Relaxed point defects in PdSbSe (P213)

Each is one defect in a periodic cell, named by the atoms that it adds and removes. Nearby atoms may have rearranged, and its site needn't be the most stable one. Unless it was free, the lattice is the bulk crystal's, which may come from another functional.

One Sb vacancy (Pd16Sb15Se16), relaxed in r2SCAN:
47
Lattice="6.389 -6.389 -6.389 6.389 6.389 -6.389 6.389 6.389 6.389" pbc="T T T"
Se 13.671 2.406 -8.739
Pd 8.007 -1.647 -7.982
Pd 11.185 1.618 -8.036
Pd 14.238 4.783 -7.938
Se 11.974 -0.789 -7.355
Sb 8.745 0.824 -7.242
Se 11.812 5.585 -7.178
Sb 11.925 2.356 -5.565
Se 8.722 4.022 -5.559
Se 15.115 4.028 -5.616
Se 8.795 -2.35 -5.496
Pd 11.172 -1.549 -4.929
Pd 17.565 4.799 -4.875
Pd 4.794 -1.621 -4.777
Pd 7.978 1.601 -4.797
Pd 11.131 4.796 -4.771
Se 10.417 0.773 -4.052
Sb 7.199 5.566 -4.062
Se 16.8 7.219 -4.056
Sb 7.234 -0.84 -3.984
Se 4.045 0.849 -4.028
Sb 13.602 5.536 -4.033
Se 10.428 7.282 -3.983
Sb 3.962 -2.345 -2.353
Se 13.608 2.333 -2.367
Sb 4.044 4.036 -2.427
Se 13.551 8.726 -2.361
Se 7.238 2.361 -2.344
Sb 10.425 3.962 -2.345
Pd 11.189 1.514 -1.602
Pd 4.768 1.612 -1.595
Pd 8.001 4.794 -1.621
Pd 11.229 7.849 -1.606
Pd 14.292 11.176 -1.59
Sb 2.327 0.81 -0.823
Sb 8.733 0.761 -0.842
Se 11.989 5.423 -0.804
Sb 8.794 7.234 -0.84
Sb 11.955 2.327 0.81
Sb 5.549 2.405 0.845
Se 8.75 4.045 0.849
Sb 11.936 8.733 0.761
Pd 1.622 1.622 1.622
Pd 7.99 1.592 1.589
Pd 7.981 7.978 1.601
Sb 7.15 5.547 2.344
Se 5.45 5.45 5.45
